Relaxed structures: P-3m1 PtSe2(0001) on P21/c HfO2(10-1)

8 cells of PtSe2(0001) on 3 of HfO2(10-1), with [1-100] along [101]; the film is strained by +4.0% and +3.7% in the plane and −5.7% along its normal. The learned potential PET-MAD placed the film on the substrate, for up to three pairs of terminations. DFT then relaxed up to 6 Å on each side of the interface, with the rest of the substrate held and the rest of the film rigid, and the same atoms of each slab alone.

The interface (60 Hf, 120 O, 24 Pt and 48 Se atoms), relaxed in r2SCAN+rVV10:
252
Lattice="0 6.7011 0 -15.5113 0 0 0 0 48" pbc="T T F"
O -10.751 5.865 6.87
O -5.58 5.865 6.87
O -0.41 5.865 6.87
Hf -10.513 0.942 7.807
Hf -5.342 0.942 7.807
Hf -0.172 0.942 7.807
O -11.565 2.889 7.777
O -6.394 2.889 7.777
O -1.224 2.889 7.777
O -14.281 2.549 7.991
O -9.11 2.549 7.991
O -3.94 2.549 7.991
Hf -15.421 4.399 8.185
Hf -10.25 4.399 8.185
Hf -5.08 4.399 8.185
O -14.543 6.367 8.829
O -9.373 6.367 8.829
O -4.202 6.367 8.829
O -12.014 0.722 9.037
O -6.844 0.722 9.037
O -1.673 0.722 9.037
Hf -12.768 2.687 9.476
Hf -7.597 2.687 9.476
Hf -2.427 2.687 9.476
O -11.66 4.677 9.68
O -6.49 4.677 9.68
O -1.319 4.677 9.68
O -14.179 4.205 10.018
O -9.009 4.205 10.018
O -3.838 4.205 10.018
Hf -13.133 6.146 10.23
Hf -7.963 6.146 10.23
Hf -2.792 6.146 10.23
O -13.798 1.393 10.758
O -8.628 1.393 10.758
O -3.457 1.393 10.758
O -11.219 2.514 10.951
O -6.049 2.514 10.951
O -0.878 2.514 10.951
Hf -10.558 4.398 11.594
Hf -5.387 4.398 11.594
Hf -0.217 4.398 11.594
O -11.582 6.389 11.747
O -6.411 6.389 11.747
O -1.241 6.389 11.747
O -14.257 5.922 12.015
O -9.086 5.922 12.015
O -3.916 5.922 12.015
Hf -15.302 1.22 12.122
Hf -10.132 1.22 12.122
Hf -4.961 1.22 12.122
O -14.664 3.136 12.786
O -9.493 3.136 12.786
O -4.323 3.136 12.786
O -12.078 4.235 12.949
O -6.908 4.235 12.949
O -1.737 4.235 12.949
Hf -12.712 6.173 13.583
Hf -7.542 6.173 13.583
Hf -2.371 6.173 13.583
O -11.675 1.446 13.724
O -6.504 1.446 13.724
O -1.334 1.446 13.724
O -14.178 0.967 13.986
O -9.007 0.967 13.986
O -3.837 0.967 13.986
Hf -13.14 2.941 14.126
Hf -7.97 2.941 14.126
Hf -2.799 2.941 14.126
O -13.774 4.879 14.761
O -8.604 4.879 14.761
O -3.433 4.879 14.761
O -11.189 5.977 14.924
O -6.018 5.977 14.924
O -0.848 5.977 14.924
Hf -10.555 1.214 15.558
Hf -5.385 1.214 15.558
Hf -0.214 1.214 15.558
O -11.592 3.188 15.698
O -6.422 3.188 15.698
O -1.252 3.188 15.698
O -14.26 2.709 15.961
O -9.089 2.709 15.961
O -3.919 2.709 15.961
Hf -15.297 4.683 16.101
Hf -10.127 4.683 16.101
Hf -4.956 4.683 16.101
O -14.664 6.621 16.735
O -9.493 6.621 16.735
O -4.323 6.621 16.735
O -12.078 1.018 16.898
O -6.908 1.018 16.898
O -1.737 1.018 16.898
Hf -12.712 2.956 17.532
Hf -7.542 2.956 17.532
Hf -2.371 2.956 17.532
O -11.675 4.93 17.672
O -6.504 4.93 17.672
O -1.334 4.93 17.672
O -14.178 4.452 17.935
O -9.007 4.452 17.935
O -3.837 4.452 17.935
Hf -13.14 6.426 18.075
Hf -7.97 6.426 18.075
Hf -2.799 6.426 18.075
O -13.774 1.662 18.71
O -8.604 1.662 18.71
O -3.433 1.662 18.71
O -11.189 2.761 18.872
O -6.018 2.761 18.872
O -0.848 2.761 18.872
Hf -10.555 4.698 19.507
Hf -5.385 4.698 19.507
Hf -0.214 4.698 19.507
O -11.592 6.673 19.647
O -6.422 6.673 19.647
O -1.252 6.673 19.647
O -14.26 6.194 19.91
O -9.089 6.194 19.91
O -3.919 6.194 19.91
Hf -15.297 1.467 20.05
Hf -10.127 1.467 20.05
Hf -4.956 1.467 20.05
O -14.664 3.404 20.684
O -9.493 3.404 20.684
O -4.323 3.404 20.684
O -12.078 4.503 20.847
O -6.908 4.503 20.847
O -1.737 4.503 20.847
Hf -12.718 6.429 21.496
Hf -7.551 6.423 21.513
Hf -2.383 6.426 21.511
O -11.668 1.716 21.62
O -6.498 1.704 21.634
O -1.34 1.723 21.606
O -14.161 1.25 21.873
O -8.999 1.246 21.881
O -3.837 1.246 21.906
Hf -13.135 3.237 22.019
Hf -7.968 3.231 22.023
Hf -2.81 3.243 22.025
O -8.649 5.117 22.646
O -13.793 5.131 22.654
O -3.466 5.135 22.688
O -0.85 6.255 22.84
O -11.248 6.272 22.904
O -6.085 6.26 22.939
Hf -10.551 1.496 23.424
Hf -0.194 1.502 23.387
Hf -5.386 1.486 23.458
O -11.588 3.436 23.599
O -6.429 3.417 23.623
O -1.226 3.444 23.584
O -14.222 2.97 23.919
O -9.068 2.965 23.92
O -3.9 2.974 23.948
Hf -15.313 4.967 24.096
Hf -10.171 4.958 24.119
Hf -5.012 4.962 24.182
O -14.553 0.236 24.541
O -9.341 0.203 24.501
O -4.238 0.223 24.629
O -1.614 1.272 24.777
O -11.848 1.321 24.954
O -6.703 1.302 24.992
Hf -7.681 3.237 25.436
Hf -12.81 3.279 25.43
Hf -2.441 3.281 25.383
O -11.688 5.142 25.6
O -6.532 5.071 25.64
O -1.326 5.125 25.57
Hf -13.108 0.011 25.845
O -14.141 4.776 25.807
O -8.997 4.758 25.822
O -3.769 4.76 25.856
Hf -7.977 6.679 25.871
Hf -2.705 6.693 25.857
O -8.473 1.791 26.638
O -13.521 1.873 26.69
O -2.908 1.868 26.744
Se -0.016 3.139 28.535
Se -11.554 3.169 28.536
Se -13.532 6.456 28.607
Se -9.581 6.496 28.61
Se -7.638 3.231 28.718
Se -3.948 3.175 28.721
Se -5.8 6.518 28.71
Se -1.995 6.464 28.671
Pt -15.496 0.923 29.779
Pt -11.591 0.932 29.773
Pt -13.541 4.244 29.777
Pt -3.87 0.942 29.936
Pt -7.72 0.955 29.917
Pt -1.924 4.245 29.87
Pt -9.655 4.296 29.852
Pt -5.791 4.304 30.022
Se -13.547 2.02 30.977
Se -15.459 5.361 31.026
Se -11.619 5.389 31.015
Se -1.874 2.035 31.064
Se -9.704 2.061 31.055
Se -5.79 2.064 31.169
Se -7.794 5.447 31.169
Se -3.812 5.403 31.183
Se -15.488 3.163 33.547
Se -11.61 3.163 33.547
Se -7.732 3.163 33.547
Se -3.854 3.163 33.547
Se -13.549 6.513 33.547
Se -9.671 6.513 33.547
Se -5.793 6.513 33.547
Se -1.916 6.513 33.547
Pt -15.488 0.928 34.773
Pt -11.61 0.928 34.773
Pt -7.732 0.928 34.773
Pt -3.854 0.928 34.773
Pt -13.549 4.278 34.773
Pt -9.671 4.278 34.773
Pt -5.793 4.278 34.773
Pt -1.915 4.278 34.773
Se -13.548 2.043 35.998
Se -9.671 2.043 35.998
Se -5.793 2.043 35.998
Se -1.915 2.043 35.998
Se -15.487 5.394 35.998
Se -11.609 5.394 35.998
Se -7.732 5.394 35.998
Se -3.854 5.394 35.998
Se -15.486 3.156 38.613
Se -11.608 3.156 38.613
Se -7.73 3.156 38.613
Se -3.852 3.156 38.613
Se -13.547 6.507 38.613
Se -9.669 6.507 38.613
Se -5.791 6.507 38.613
Se -1.913 6.507 38.613
Pt -15.484 0.921 39.827
Pt -11.606 0.921 39.827
Pt -7.729 0.921 39.827
Pt -3.851 0.921 39.827
Pt -13.545 4.272 39.827
Pt -9.668 4.272 39.827
Pt -5.79 4.272 39.827
Pt -1.912 4.272 39.827
Se -13.546 2.037 41.055
Se -9.668 2.037 41.055
Se -5.79 2.037 41.055
Se -1.912 2.037 41.055
Se -15.485 5.388 41.055
Se -11.607 5.388 41.055
Se -7.729 5.388 41.055
Se -3.851 5.388 41.055

The strained slab of P-3m1 PtSe2(0001) alone (24 Pt and 48 Se atoms), relaxed in r2SCAN+rVV10:
72
Lattice="0 6.7011 0 -15.5113 0 0 0 0 25.6" pbc="T T F"
Se -3.855 3.18 6.55
Se -13.55 6.531 6.55
Se -9.672 6.531 6.55
Se -5.794 6.531 6.55
Se -1.916 6.531 6.55
Se -15.489 3.18 6.55
Se -11.611 3.18 6.55
Se -7.733 3.18 6.55
Pt -15.489 0.946 7.787
Pt -11.611 0.945 7.787
Pt -7.733 0.945 7.787
Pt -3.855 0.945 7.787
Pt -13.55 4.296 7.787
Pt -9.672 4.296 7.787
Pt -5.794 4.296 7.787
Pt -1.917 4.296 7.787
Se -13.55 2.061 9.005
Se -9.672 2.061 9.005
Se -5.794 2.061 9.005
Se -1.916 2.061 9.005
Se -15.489 5.412 9.005
Se -11.611 5.411 9.005
Se -7.733 5.412 9.005
Se -3.855 5.412 9.005
Se -15.487 3.182 11.579
Se -11.61 3.182 11.579
Se -7.732 3.182 11.579
Se -3.854 3.182 11.579
Se -13.549 6.532 11.579
Se -9.671 6.532 11.579
Se -5.793 6.532 11.579
Se -1.915 6.532 11.579
Pt -15.487 0.947 12.805
Pt -11.61 0.947 12.805
Pt -7.732 0.947 12.805
Pt -3.854 0.947 12.805
Pt -13.548 4.297 12.805
Pt -9.671 4.297 12.805
Pt -5.793 4.297 12.805
Pt -1.915 4.297 12.805
Se -13.548 2.062 14.03
Se -9.67 2.062 14.03
Se -5.792 2.062 14.03
Se -1.914 2.062 14.03
Se -15.487 5.413 14.03
Se -11.609 5.413 14.03
Se -7.731 5.413 14.03
Se -3.853 5.413 14.03
Se -15.485 3.175 16.646
Se -11.607 3.175 16.646
Se -7.73 3.175 16.646
Se -3.852 3.175 16.646
Se -13.546 6.526 16.646
Se -9.668 6.526 16.646
Se -5.791 6.526 16.646
Se -1.913 6.526 16.646
Pt -15.484 0.94 17.86
Pt -11.606 0.94 17.86
Pt -7.728 0.94 17.86
Pt -3.85 0.94 17.86
Pt -13.545 4.291 17.86
Pt -9.667 4.291 17.86
Pt -5.789 4.291 17.86
Pt -1.911 4.291 17.86
Se -13.545 2.056 19.087
Se -9.667 2.056 19.087
Se -5.789 2.056 19.087
Se -1.912 2.056 19.087
Se -15.484 5.407 19.087
Se -11.606 5.407 19.087
Se -7.728 5.407 19.087
Se -3.851 5.407 19.087
